Relaxed structures from a DFT study of interstitial H near the interface of SiO2 on the polar faces of GaN

They can include metastable forms and reference structures, such as a clean host or a free molecule. Learned potentials proposed many of the starting structures, and made any amorphous part.

A periodic cell (Ga158H13N150O146Si66, net moment 1 μB), relaxed in HSE06:
533
Lattice="11.0371 11.4701 0 -11.9201 11.4701 0 0.483 -0.349 25.1699" pbc="T T T"
N -9.174 8.861 0.446
N 2.299 8.86 0.436
N -3.02 7.219 0.513
N -3.457 18.683 0.505
N -6.886 11.128 0.617
N 4.593 11.127 0.604
N -2.097 4.198 0.706
N 3.224 5.747 0.723
N 0.118 6.494 0.725
N -6.068 8.024 0.699
N 5.412 8.023 0.687
N -2.538 15.665 0.709
N 2.782 17.214 0.723
N -0.321 17.962 0.726
N -0.771 9.576 0.833
N 7.721 10.365 0.847
N -5.673 16.363 0.752
N 5.805 16.364 0.75
N -1.211 21.047 0.833
N -1.167 1.201 0.914
N 1.009 3.481 0.858
N -3.76 10.365 0.857
N -10.03 11.943 0.855
N 1.449 11.942 0.854
N -1.608 12.671 0.916
N -4.725 13.408 0.909
N 6.756 13.415 0.895
N 0.568 14.949 0.858
N -7.811 14.203 0.973
N 3.668 14.201 0.972
Ga -7.406 9.361 1.226
Ga 4.069 9.359 1.208
Ga -3.466 5.446 1.267
Ga 1.88 7.075 1.269
Ga -1.225 7.748 1.26
Ga -4.281 8.559 1.331
Ga 7.203 8.555 1.314
Ga -10.45 10.101 1.322
Ga 1.028 10.1 1.32
Ga -3.907 16.915 1.267
Ga 1.441 18.544 1.271
Ga -1.665 19.217 1.258
Ga -2.502 2.446 1.44
Ga 2.763 4.008 1.441
Ga -0.356 4.753 1.368
Ga 4.998 6.217 1.375
Ga -5.164 11.596 1.395
Ga 6.318 11.602 1.373
Ga -8.203 12.366 1.362
Ga 3.278 12.363 1.359
Ga -2.944 13.915 1.444
Ga 2.322 15.476 1.441
Ga -0.797 16.221 1.369
Ga 4.556 17.685 1.377
Ga 0.562 1.715 1.503
Ga -2.025 10.901 1.499
Ga 9.452 10.901 1.498
Ga 0.122 13.184 1.504
Ga -6.043 14.669 1.531
Ga 5.437 14.669 1.528
N -1.231 7.785 3.248
N -7.39 9.328 3.225
N 4.067 9.322 3.196
N -1.667 19.254 3.247
N -0.335 4.734 3.324
N -3.423 5.507 3.257
N -6.495 6.267 3.316
N 4.984 6.27 3.317
N 1.893 7.054 3.252
N -4.292 8.545 3.283
N 7.204 8.53 3.258
N -10.46 10.079 3.284
N 1.015 10.08 3.283
N 6.313 11.623 3.326
N -8.245 12.37 3.339
N 3.236 12.367 3.338
N -0.776 16.203 3.325
N -3.863 16.971 3.258
N 1.456 18.526 3.253
N 0.58 1.687 3.423
N -2.527 2.451 3.391
N 2.764 3.988 3.373
N -2.065 10.855 3.421
N 9.412 10.854 3.421
N -5.172 11.6 3.353
N 0.14 13.156 3.423
N -2.971 13.917 3.394
N -6.055 14.672 3.443
N 5.423 14.676 3.441
N 2.323 15.457 3.373
Ga 3.214 5.782 3.949
Ga 0.116 6.532 3.905
Ga -2.975 7.27 3.938
Ga -6.068 8.059 3.924
Ga 5.414 8.069 3.914
Ga -9.133 8.825 3.932
Ga 2.34 8.823 3.927
Ga -0.741 9.549 3.948
Ga 2.773 17.25 3.949
Ga -0.322 18.001 3.905
Ga -3.411 18.735 3.933
Ga -1.182 21.019 3.947
Ga -1.194 1.179 4.024
Ga 0.997 3.484 3.997
Ga -2.106 4.252 3.964
Ga -5.166 5.009 3.981
Ga -3.846 10.324 3.973
Ga 7.624 10.322 3.963
Ga -6.938 11.088 3.963
Ga 4.549 11.081 3.954
Ga -10.012 11.856 3.967
Ga 1.468 11.855 3.967
Ga -1.634 12.649 4.026
Ga -4.733 13.38 4.012
Ga 6.748 13.388 4.007
Ga -7.84 14.16 4.005
Ga 3.64 14.158 4.003
Ga 0.556 14.953 3.998
Ga -2.547 15.718 3.965
Ga -5.607 16.479 3.981
H 5.837 9.792 4.853
N 0.994 3.467 5.928
N -2.111 4.25 5.914
N -5.177 5.008 5.927
N 3.223 5.764 5.896
N 0.124 6.527 5.878
N -2.976 7.281 5.9
N 5.418 8.033 5.919
N -6.055 8.054 5.896
N -9.129 8.832 5.893
N 2.348 8.832 5.891
N -0.734 9.56 5.9
N -3.846 10.326 5.927
N 7.647 10.331 5.941
N -6.936 11.093 5.926
N 4.53 11.106 5.944
N -10.028 11.855 5.92
N 1.447 11.856 5.92
N -4.748 13.388 5.947
N 6.73 13.391 5.944
N 0.553 14.937 5.929
N -2.552 15.719 5.915
N -5.617 16.472 5.928
N 2.784 17.239 5.894
N -0.317 17.997 5.877
N -3.417 18.75 5.899
N -1.171 21.03 5.9
N -1.638 12.637 5.971
N 9.844 12.64 5.971
N -7.846 14.167 5.954
N 3.632 14.172 5.953
Ga -0.334 4.736 6.529
Ga 1.903 7.041 6.503
Ga -1.211 7.794 6.535
Ga -2.067 10.822 6.543
Ga 9.426 10.826 6.548
Ga -2.984 13.926 6.535
Ga 8.496 13.927 6.535
Ga -0.775 16.206 6.528
Ga 1.462 18.513 6.503
Ga -1.652 19.264 6.535
Ga 0.594 1.677 6.564
Ga 2.745 3.996 6.555
Ga -3.428 5.514 6.59
Ga 4.976 6.255 6.58
Ga -4.293 8.55 6.567
Ga 7.19 8.545 6.577
Ga -7.368 9.314 6.572
Ga 4.103 9.312 6.582
Ga 1.012 10.085 6.572
Ga -5.167 11.601 6.566
Ga 6.313 11.609 6.573
Ga -8.271 12.366 6.554
Ga 3.195 12.379 6.561
Ga 0.148 13.147 6.564
Ga -6.064 14.687 6.554
Ga 5.414 14.692 6.553
Ga 2.305 15.472 6.554
Ga -3.87 16.982 6.59
Ga 4.54 17.746 6.569
Ga 0.574 21.554 6.572
N 1.925 7.045 8.431
N 1.483 18.516 8.43
N 0.605 1.668 8.52
N 2.715 4.01 8.495
N -0.341 4.715 8.472
N 4.985 6.267 8.54
N -1.219 7.798 8.489
N -4.284 8.556 8.532
N 7.196 8.555 8.538
N -7.354 9.314 8.546
N 1.013 10.092 8.548
N -2.047 10.809 8.492
N 9.435 10.81 8.497
N -5.158 11.607 8.521
N 6.321 11.609 8.526
N -8.28 12.371 8.505
N 3.196 12.374 8.511
N 0.162 13.138 8.52
N -3.002 13.924 8.462
N 8.477 13.924 8.462
N -6.079 14.698 8.501
N 5.4 14.699 8.5
N 2.273 15.482 8.494
N -0.783 16.186 8.471
N 4.545 17.742 8.532
N -1.66 19.268 8.489
N 0.572 21.561 8.547
N -3.449 5.509 8.553
N 4.123 9.314 8.553
N -3.891 16.979 8.554
Ga 0.155 6.52 8.996
Ga -1.655 12.643 9.008
Ga 9.825 12.644 9.01
Ga -0.286 17.99 8.996
Ga -2.109 4.221 9.124
Ga 2.328 8.794 9.14
Ga -6.935 11.132 9.119
Ga 4.542 11.134 9.12
Ga -4.758 13.417 9.125
Ga 6.72 13.42 9.127
Ga -7.873 14.198 9.057
Ga 3.605 14.201 9.059
Ga -2.551 15.691 9.124
Ga 1.889 20.265 9.136
Ga 0.973 3.459 9.181
Ga 3.209 5.771 9.176
Ga -2.97 7.283 9.194
Ga -6.019 8.024 9.201
Ga 5.459 8.022 9.203
Ga -0.733 9.543 9.202
Ga -3.807 10.34 9.161
Ga 7.673 10.341 9.163
Ga -10.015 11.865 9.222
Ga 1.461 11.865 9.225
Ga 0.531 14.93 9.18
Ga -5.658 16.452 9.24
Ga 5.82 16.455 9.236
Ga 2.77 17.243 9.172
Ga -3.41 18.752 9.197
Ga -1.173 21.012 9.204
N 0.218 6.52 10.862
N -1.689 12.654 10.884
N 9.79 12.654 10.885
N -7.936 14.228 10.941
N 3.543 14.23 10.942
N -0.223 17.99 10.861
N -2.126 4.206 11.061
N 3.222 5.765 11.099
N 2.37 8.8 11.087
N -3.739 10.368 11.108
N 7.74 10.369 11.11
N -6.947 11.15 11.101
N 4.531 11.15 11.102
N -4.798 13.426 11.072
N 6.681 13.427 11.073
N -2.567 15.676 11.061
N 2.782 17.236 11.095
N 1.93 20.271 11.084
N 0.893 3.429 11.202
N -2.972 7.271 11.171
N -5.997 8.051 11.219
N 5.481 8.051 11.221
N -0.69 9.486 11.242
N 0.452 14.899 11.202
N 5.772 16.426 11.249
N -3.413 18.74 11.174
N -1.131 20.955 11.243
N -9.993 11.876 11.278
N 1.485 11.876 11.28
N -5.706 16.424 11.252
Ga -7.353 9.34 11.46
Ga 4.125 9.34 11.461
Ga -0.379 4.843 11.597
Ga -0.821 16.313 11.597
Ga 0.432 1.573 11.691
Ga -1.134 7.596 11.66
Ga -1.942 10.908 11.667
Ga 9.537 10.908 11.668
Ga -5.123 11.63 11.689
Ga 6.355 11.63 11.69
Ga -8.176 12.517 11.725
Ga 3.302 12.518 11.726
Ga -0.01 13.044 11.691
Ga -3.001 13.885 11.652
Ga 8.478 13.885 11.654
Ga -6.204 14.588 11.717
Ga 5.275 14.59 11.717
Ga -1.575 19.065 11.662
Ga 2.712 3.997 11.782
Ga -3.462 5.449 11.764
Ga 1.889 7 11.777
Ga 2.27 15.469 11.781
Ga -3.903 16.919 11.766
Ga 1.449 18.471 11.774
Ga -4.211 8.621 11.877
Ga 7.268 8.621 11.879
Ga 1.093 10.033 11.918
Ga 0.653 21.503 11.915
Ga 4.909 6.267 11.955
Ga 4.468 17.738 11.954
O -0.856 6.04 13.05
O -1.296 17.511 13.05
O -0.961 11.804 13.169
O 10.517 11.803 13.17
O -7.047 13.525 13.2
O 4.433 13.526 13.2
H 2.719 3.926 13.311
H 1.665 6.939 13.29
H 2.277 15.403 13.31
H 1.227 18.41 13.287
O -5.274 11.32 13.431
O 6.204 11.32 13.432
O -2.971 13.468 13.415
O 8.508 13.467 13.416
O -3.294 5.304 13.553
O -3.735 16.772 13.554
O -4.082 8.955 13.667
O 7.396 8.954 13.669
O -9.996 9.768 13.659
O 1.479 9.768 13.661
O 4.783 6.382 13.78
O 4.341 17.854 13.779
Si -1.877 5.576 14.239
Si -2.093 12.404 14.237
Si 9.385 12.403 14.238
Si -2.317 17.046 14.24
Si -4.406 10.372 14.388
Si 7.072 10.371 14.389
O -2.979 11.13 14.726
O 8.499 11.129 14.727
Si -6.971 13.892 14.805
Si 4.508 13.892 14.805
O 3.146 8.065 14.924
Si -9.097 9.486 14.949
O -5.869 15.098 14.882
O 5.611 15.097 14.883
O 2.705 19.535 14.926
O -1.338 4.251 14.964
Si 2.379 9.485 14.95
O -7.93 10.623 14.973
O 3.546 10.622 14.974
O -1.778 15.722 14.965
Si 3.922 6.662 15.117
Si 3.482 18.133 15.117
O 2.811 5.475 15.311
O -1.864 6.82 15.275
O -8.42 14.379 15.328
O 3.059 14.379 15.325
O 2.37 16.946 15.31
O -2.306 18.291 15.274
O -0.895 1.68 15.452
O -1.336 13.151 15.452
O 0.975 3.498 15.684
O -5.369 10.252 15.699
O 6.108 10.252 15.699
O -6.507 12.664 15.732
O 4.97 12.663 15.732
O 0.534 14.967 15.685
Si -0.591 3.201 15.931
Si 2.485 4.018 15.926
Si -1.031 14.671 15.931
Si 2.044 15.488 15.925
O -4.109 5.824 16.035
Si -6.739 11.075 15.977
Si 4.739 11.075 15.977
O -4.553 17.296 16.033
Si -5.147 15.772 16.169
Si 6.332 15.77 16.171
O 1.519 9.561 16.301
O 1.077 21.036 16.299
Si -2.963 6.928 16.441
Si -3.406 18.399 16.439
O -6.696 6.761 16.53
O 4.781 6.763 16.53
O -3.296 8.503 16.669
O 8.183 8.504 16.668
O -4.021 14.755 16.708
O 7.458 14.752 16.71
O -0.989 9.852 16.859
O -1.43 21.325 16.858
O -6.297 15.899 17.306
O 5.183 15.899 17.308
O -1.135 3.335 17.468
O 2.618 4.114 17.509
Si -2.464 9.633 17.495
Si 0.483 9.578 17.51
Si 9.015 9.635 17.494
O -7.226 10.799 17.491
O 4.252 10.798 17.492
O -1.576 14.805 17.467
O 2.181 15.583 17.508
Si 0.043 21.052 17.508
O -3.374 10.956 17.687
O 8.104 10.957 17.687
Si 5.268 5.921 17.851
O -2.366 6.449 17.864
Si 4.828 17.391 17.851
O -2.809 17.919 17.862
Si -2.661 3.189 18.048
Si -3.103 14.66 18.047
O 0.525 8.156 18.304
O 0.086 19.628 18.3
O -10.582 10.785 18.528
O 0.894 10.784 18.528
O -4.878 6.414 18.683
O 6.6 6.414 18.683
O -3.35 13.276 18.822
O 8.13 13.276 18.824
Si 2.746 4.856 18.917
O 4.061 5.808 18.913
Si 2.306 16.326 18.915
O 3.621 17.278 18.913
O -2.103 9.189 19.015
O 9.377 9.19 19.013
Si -7.036 11.278 19.025
Si 4.442 11.278 19.026
Si -3.909 11.774 18.995
Si 7.569 11.774 18.996
O -3.122 4.348 19.093
Si -3.345 5.955 19.059
O -3.564 15.818 19.092
Si -3.788 17.425 19.057
O 1.458 5.789 19.21
O -5.496 11.728 19.16
O 5.982 11.729 19.162
O 1.018 17.261 19.204
O -7.923 12.612 19.281
O 3.554 12.611 19.281
Si 0.989 7.288 19.595
Si 0.549 18.759 19.59
O 2.907 3.64 19.947
O 2.463 15.11 19.946
O -7.451 10.033 20.004
O 4.027 10.032 20.004
Si -10.725 11.319 20.057
Si 0.752 11.319 20.056
O 2.266 8.032 20.241
O 1.826 19.503 20.238
O 1.652 1.386 20.279
O -3.322 11.076 20.34
O 8.157 11.074 20.34
O 1.208 12.856 20.277
Si -8.79 13.555 20.283
Si 2.687 13.555 20.282
O -2.879 6.612 20.449
Si -2.045 10.097 20.361
Si 9.435 10.097 20.36
O -3.32 18.083 20.446
O -0.781 11.09 20.488
O 10.699 11.091 20.486
O -0.252 7.128 20.647
O -0.691 18.598 20.642
Si -8.608 9.361 20.936
Si 2.869 9.362 20.936
O -9.797 10.448 21.042
O 1.682 10.45 21.042
Si -1.714 7.357 21.292
Si -2.153 18.827 21.287
O -2.003 8.942 21.473
O -2.441 20.411 21.471
O -7.96 13.654 21.662
O 3.517 13.656 21.661
O 4.909 11.517 22.346
O -6.567 11.516 22.352
O -8.235 8.921 22.46
O 3.24 8.923 22.462
O -1.832 6.758 22.817
Si -7.09 12.953 22.808
Si 4.387 12.954 22.806
O -2.268 18.223 22.81
O -5.752 8.967 23.426
O 5.731 8.962 23.413
O 4.931 4.494 23.508
O -0.419 4.608 23.55
O 1.128 7.651 23.518
O 4.492 15.972 23.501
O 0.694 19.12 23.526
O -1.684 2.242 23.624
O -3.112 4.419 23.645
O 2.336 5.049 23.571
O -5.883 13.724 23.574
O -2.128 13.711 23.625
O 5.592 13.725 23.571
O -3.552 15.89 23.648
O -0.858 16.076 23.554
O 1.897 16.518 23.569
O 1.123 1.182 23.747
O -4.505 6.574 23.664
O 6.977 6.569 23.655
O 0.68 12.656 23.749
O 4.277 6.921 23.812
O -3.162 8.644 23.839
O 8.323 8.637 23.835
Si 2.295 8.702 23.781
Ga -5.875 10.707 23.793
O -1.571 10.657 23.846
Ga 5.605 10.702 23.781
O 9.911 10.657 23.838
O -4.131 11.229 23.827
O 7.349 11.222 23.816
O 3.832 18.396 23.82
Si 1.863 20.171 23.784
Ga 0.773 5.903 23.934
Si -2.952 7.059 23.944
O -9.808 10.204 23.879
O 1.661 10.206 23.876
Ga 0.334 17.371 23.936
Si -3.389 18.521 23.936
O -8.222 12.517 23.954
O 3.254 12.517 23.951
Ga -5.313 15.483 23.969
Ga 6.164 15.483 23.967
Ga -0.622 0.897 24.108
Si -1.682 3.779 24.053
Si 3.784 5.393 24.097
Si -5.741 7.567 24.1
Si 5.74 7.563 24.09
Ga -1.065 12.368 24.111
Si -2.123 15.248 24.055
Si 3.343 16.864 24.097
Si -3.034 10.173 24.26
Si 8.448 10.169 24.251
Si -9.6 11.752 24.267
Si 1.876 11.752 24.266
H 1.503 3.076 25.007
H -0.345 9.349 24.989
H 7.213 13.04 25.041
H 1.061 14.544 25.007
H -0.784 20.819 24.988
H -4.27 13.024 25.055
H -7.248 13.87 25.129
H 4.231 13.867 25.128
